Relaxed crystal structures

K3SnSe3 (P21/c), relaxed in r2SCAN:
{"group": "P2_1/c", "cell": {"a": 9.127, "b": 12.869, "c": 8.949, "beta": 115.71}, "sites": [["K", "4e", 0.0012, 0.1649, 0.0142], ["K", "4e", 0.2261, 0.5692, 0.2119], ["K", "4e", 0.4414, 0.2122, 0.8096], ["Sn", "4e", 0.3407, 0.5081, 0.8711], ["Se", "4e", 0.171, 0.1278, 0.4301], ["Se", "4e", 0.2436, 0.6915, 0.8789], ["Se", "4e", 0.3452, 0.0295, 0.0956]]}

Mg2SnSe4 (Pnma), relaxed in r2SCANh:
{"group": "Pnma", "cell": {"a": 13.681, "b": 7.912, "c": 6.524}, "sites": [["Mg", "4a", 0, 0, 0], ["Mg", "4c", 0.2315, 0.25, 0.5011], ["Sn", "4c", 0.4118, 0.25, 0.9204], ["Se", "4c", 0.0772, 0.25, 0.7552], ["Se", "4c", 0.4075, 0.25, 0.3026], ["Se", "8d", 0.1688, 0.5034, 0.2407]]}

Na2SnSe3 (P21/c), relaxed in r2SCAN:
{"group": "P2_1/c", "cell": {"a": 7.317, "b": 16.288, "c": 6.211, "beta": 112.97}, "sites": [["Na", "4e", 0.0437, 0.1667, 0.0093], ["Na", "4e", 0.2675, 0.5268, 0.1749], ["Sn", "4e", 0.4489, 0.1665, 0.6279], ["Se", "4e", 0.0879, 0.1431, 0.5346], ["Se", "4e", 0.3087, 0.5556, 0.6776], ["Se", "4e", 0.4959, 0.6813, 0.2573]]}

Cs4SrSn3Se9 (R3), relaxed in r2SCAN:
{"group": "R3", "cell": {"a": 14.762, "c": 9.817}, "sites": [["Cs", "3a", 0, 0, 0], ["Cs", "9b", 0.0069, 0.5609, 0.3216], ["Sr", "3a", 0, 0, 0.4624], ["Sn", "9b", 0.0139, 0.442, 0.9184], ["Se", "9b", 0.0248, 0.4294, 0.6577], ["Se", "9b", 0.035, 0.8403, 0.2917], ["Se", "9b", 0.1727, 0.0561, 0.6854]]}

K3NaSn3Se8 (P4/nbm), relaxed in r2SCAN:
{"group": "P4/nbm", "origin": 2, "cell": {"a": 8.235, "c": 13.795}, "sites": [["K", "2a", 0.25, 0.25, 0], ["K", "4g", 0.25, 0.25, 0.2763], ["Na", "2c", 0.75, 0.25, 0], ["Sn", "2d", 0.75, 0.25, 0.5], ["Sn", "4h", 0.75, 0.25, 0.2449], ["Se", "8m", 0.07, 0.93, 0.1463], ["Se", "8m", 0.0866, 0.9134, 0.6231]]}

K2Sn2Se5 (C2/c), relaxed in r2SCAN:
{"group": "C2/c", "cell": {"a": 11.664, "b": 8.237, "c": 12.088, "beta": 108.28}, "sites": [["K", "8f", 0.231, 0.1682, 0.3194], ["Sn", "8f", 0.0949, 0.3474, 0.9417], ["Se", "4e", 0, 0.8203, 0.25], ["Se", "8f", 0.0187, 0.3633, 0.12], ["Se", "8f", 0.1948, 0.0466, 0.0377]]}

CsSnSe3 (P-1), relaxed in r2SCAN:
{"group": "P-1", "cell": {"a": 7.159, "b": 7.704, "c": 8.083, "alpha": 99.81, "beta": 114.7, "gamma": 107.21}, "sites": [["Cs", "2i", 0.2268, 0.1928, 0.3507], ["Sn", "2i", 0.2209, 0.5097, 0.9272], ["Se", "2i", 0.1863, 0.6103, 0.6269], ["Se", "2i", 0.2254, 0.7005, 0.222], ["Se", "2i", 0.3366, 0.2281, 0.9299]]}

Ca2SnSe4 (Pnma), relaxed in r2SCAN:
{"group": "Pnma", "cell": {"a": 14.58, "b": 8.568, "c": 6.848}, "sites": [["Ca", "4a", 0, 0, 0], ["Ca", "4c", 0.2293, 0.25, 0.4906], ["Sn", "4c", 0.4084, 0.25, 0.9106], ["Se", "4c", 0.0676, 0.25, 0.7434], ["Se", "4c", 0.4068, 0.25, 0.2764], ["Se", "8d", 0.17, 0.52, 0.2448]]}
